Relaxed structures: Fm-3m KCl(100) on Fm-3m SrS(100)

1 cell of KCl(100) on 1 of SrS(100), with [01-1] along [011]; the film is strained by −3.5% and −3.5% in the plane and +0.8% along its normal. The learned potential PET-MAD placed the film on the substrate, for up to three pairs of terminations. DFT then relaxed up to 6 Å on each side of the interface, with the rest of the substrate held and the rest of the film rigid, and the same atoms of each slab alone.

The interface (6 Cl, 6 K, 6 S and 6 Sr atoms), relaxed in r2SCAN+rVV10:
24
Lattice="4.2603 0 0 0 4.2603 0 0 0 48" pbc="T T F"
S 0.004 0.003 7.082
Sr 2.134 2.133 7.128
Sr 0.005 0.004 10.07
S 2.133 2.134 10.085
S 0 0 13.092
Sr 2.13 2.13 13.092
Sr 0 0 16.104
S 2.13 2.13 16.104
Sr 2.133 2.128 19.116
S 0.003 4.258 19.113
S 2.136 2.127 22.11
Sr 0.006 4.257 22.102
K 2.141 2.124 25.223
Cl 0.011 4.255 25.174
K 0.027 4.256 28.346
Cl 2.157 2.126 28.357
K 2.161 2.121 31.489
Cl 0.031 4.252 31.489
Cl 2.161 2.121 34.634
K 0.031 4.252 34.634
K 2.167 2.126 37.778
Cl 0.036 4.256 37.779
Cl 2.16 2.124 40.921
K 0.031 4.254 40.898

The strained slab of Fm-3m KCl(100) alone (6 Cl and 6 K atoms), relaxed in r2SCAN+rVV10:
12
Lattice="4.2603 0 0 0 4.2603 0 0 0 28.8" pbc="T T F"
Cl 0.01 4.252 6.541
K 2.141 2.122 6.569
Cl 2.15 2.12 9.684
K 0.022 4.246 9.682
K 2.17 2.115 12.827
Cl 0.04 4.245 12.827
Cl 2.17 2.115 15.972
K 0.04 4.245 15.972
K 2.176 2.119 19.116
Cl 0.044 4.249 19.117
K 0.04 4.247 22.236
Cl 2.169 2.118 22.259
